Relaxed structures: R-3m KDyS2(10-14) on Fm-3m GeTe(100)

1 cell of KDyS2(10-14) on 2 of GeTe(100), with [1-210] along [011]; the film is strained by +4.6% and −2.6% in the plane and +0.0% along its normal. The learned potential PET-MAD placed the film on the substrate, for up to three pairs of terminations. DFT then relaxed up to 6 Å on each side of the interface, with the rest of the substrate held and the rest of the film rigid, and the same atoms of each slab alone.

The interface (7 Dy, 16 Ge, 7 K, 14 S and 16 Te atoms), relaxed in r2SCAN+rVV10:
60
Lattice="4.2036 0 0 0 8.4071 0 0 0 56" pbc="T T F"
Te 0.001 4.084 7.103
Te 0.001 8.287 7.103
Ge 2.103 2.269 7.275
Ge 2.103 6.472 7.275
Ge 4.2 0.091 9.938
Ge 4.2 4.295 9.938
Te 2.103 2.001 10.057
Te 2.103 6.205 10.057
Te 0 0 13.08
Ge 2.102 2.102 13.08
Te 0 4.204 13.08
Ge 2.102 6.305 13.08
Ge 0 0 16.052
Te 2.102 2.102 16.052
Ge 0 4.204 16.052
Te 2.102 6.305 16.052
Te 0 0 19.024
Ge 2.102 2.102 19.024
Te 0 4.204 19.024
Ge 2.102 6.305 19.024
Ge 0 0 21.997
Te 2.102 2.102 21.997
Ge 0 4.204 21.997
Te 2.102 6.305 21.997
Ge 2.098 2.19 24.907
Te 4.201 8.39 24.945
Te 4.201 4.164 24.986
Ge 2.098 6.49 24.968
Ge 4.2 4.374 27.769
Te 2.1 6.274 27.827
Te 2.099 2.076 28.073
Ge 4.199 0.162 28.339
S 4.197 0.119 30.846
K 2.095 6.075 31.146
Dy 2.095 1.948 31.156
S 4.197 3.726 31.344
S 2.095 1.855 33.867
K 4.196 7.888 34.035
Dy 4.196 3.692 34.056
S 2.094 5.517 34.254
S 4.197 3.651 36.792
K 2.094 1.284 36.987
Dy 2.094 5.488 36.987
S 4.195 7.327 37.184
S 2.095 5.474 39.726
K 4.196 3.108 39.921
Dy 4.196 7.312 39.92
S 2.093 0.744 40.118
S 4.197 7.298 42.66
Dy 2.094 0.728 42.854
K 2.094 4.932 42.855
S 4.195 2.567 43.051
S 2.095 0.713 45.615
Dy 4.196 2.511 45.808
K 4.197 6.78 45.803
S 2.093 4.383 45.893
S 4.197 2.617 48.541
Dy 2.092 4.502 48.519
K 2.098 0.203 48.902
S 4.196 6.179 48.902

The strained slab of R-3m KDyS2(10-14) alone (7 Dy, 7 K and 14 S atoms), relaxed in r2SCAN+rVV10:
28
Lattice="4.2036 0 0 0 8.4071 0 0 0 32" pbc="T T F"
S 4.197 0.071 7.035
K 2.095 6.034 7.026
Dy 2.095 1.75 7.423
S 4.197 3.621 7.396
S 2.094 1.855 10.03
Dy 4.198 3.721 10.125
K 4.197 7.86 10.132
S 2.094 5.511 10.312
S 4.196 3.658 12.874
K 2.093 1.291 13.069
Dy 2.093 5.495 13.068
S 4.194 7.334 13.265
S 2.094 5.481 15.808
K 4.195 3.115 16.002
Dy 4.195 7.318 16.002
S 2.092 0.75 16.199
S 4.196 7.305 18.741
Dy 2.093 0.735 18.936
K 2.093 4.938 18.936
S 4.194 2.574 19.133
S 2.094 0.72 21.697
Dy 4.195 2.518 21.89
K 4.197 6.787 21.884
S 2.092 4.39 21.974
S 4.197 2.624 24.622
Dy 2.091 4.509 24.601
K 2.097 0.21 24.983
S 4.195 6.186 24.984
